Relaxed crystal structures

CaHfPt2As2 (P63/mmc), relaxed in r2SCAN:
{"group": "P6_3/mmc", "cell": {"a": 4.198, "c": 15.412}, "sites": [["Ca", "2a", 0, 0, 0], ["Hf", "2b", 0, 0, 0.25], ["Pt", "4f", "1/3", "2/3", 0.156], ["As", "4f", "1/3", "2/3", 0.6187]]}

HfAs (Fm-3m), relaxed in r2SCAN:
{"group": "Fm-3m", "cell": {"a": 5.399}, "sites": [["Hf", "4a", 0, 0, 0], ["As", "4b", 0.5, 0.5, 0.5]]}

CaHf7As8 (Fm-3m), relaxed in r2SCAN:
{"group": "Fm-3m", "cell": {"a": 10.892}, "sites": [["Ca", "4a", 0, 0, 0], ["Hf", "4b", 0.5, 0.5, 0.5], ["Hf", "24d", 0, 0.25, 0.25], ["As", "24e", 0.2548, 0, 0], ["As", "8c", 0.25, 0.25, 0.25]]}

PtAs (P63/mmc), relaxed in r2SCAN:
{"group": "P6_3/mmc", "cell": {"a": 3.872, "c": 5.477}, "sites": [["Pt", "2a", 0, 0, 0], ["As", "2c", "1/3", "2/3", 0.25]]}

CaPt3As (P4/nmm), relaxed in r2SCAN:
{"group": "P4/nmm", "origin": 1, "cell": {"a": 5.712, "c": 5.671}, "sites": [["Ca", "2a", 0, 0, 0], ["Pt", "4e", 0.25, 0.25, 0.5], ["Pt", "2c", 0, 0.5, 0.1593], ["As", "2c", 0, 0.5, 0.7501]]}

CaPt2As2 (P4/nmm), relaxed in r2SCAN:
{"group": "P4/nmm", "origin": 2, "cell": {"a": 4.42, "c": 9.857}, "sites": [["Ca", "2c", 0.25, 0.25, 0.2491], ["Pt", "2c", 0.25, 0.25, 0.622], ["Pt", "2a", 0.75, 0.25, 0], ["As", "2b", 0.75, 0.25, 0.5], ["As", "2c", 0.25, 0.25, 0.8687]]}

CaPt3As (I4mm), relaxed in r2SCAN:
{"group": "I4mm", "cell": {"a": 4.052, "c": 11.203}, "sites": [["Ca", "2a", 0, 0, 0], ["Pt", "4b", 0, 0.5, 0.2537], ["Pt", "2a", 0, 0, 0.421], ["As", "2a", 0, 0, 0.6285]]}

HfAs (P63/mmc), relaxed in PBEsol:
{"group": "P6_3/mmc", "cell": {"a": 3.734, "c": 6.513}, "sites": [["Hf", "2a", 0, 0, 0], ["As", "2c", "1/3", "2/3", 0.25]]}

CaHf4As5 (I4/m), relaxed in r2SCAN:
{"group": "I4/m", "cell": {"a": 8.658, "c": 5.476}, "sites": [["Ca", "2a", 0, 0, 0], ["Hf", "8h", 0.2026, 0.3934, 0], ["As", "2b", 0, 0, 0.5], ["As", "8h", 0.3101, 0.0998, 0]]}

CaPt2 (Fd-3m), relaxed in r2SCAN:
{"group": "Fd-3m", "origin": 2, "cell": {"a": 7.652}, "sites": [["Ca", "8a", 0.125, 0.125, 0.125], ["Pt", "16d", 0.5, 0.5, 0.5]]}
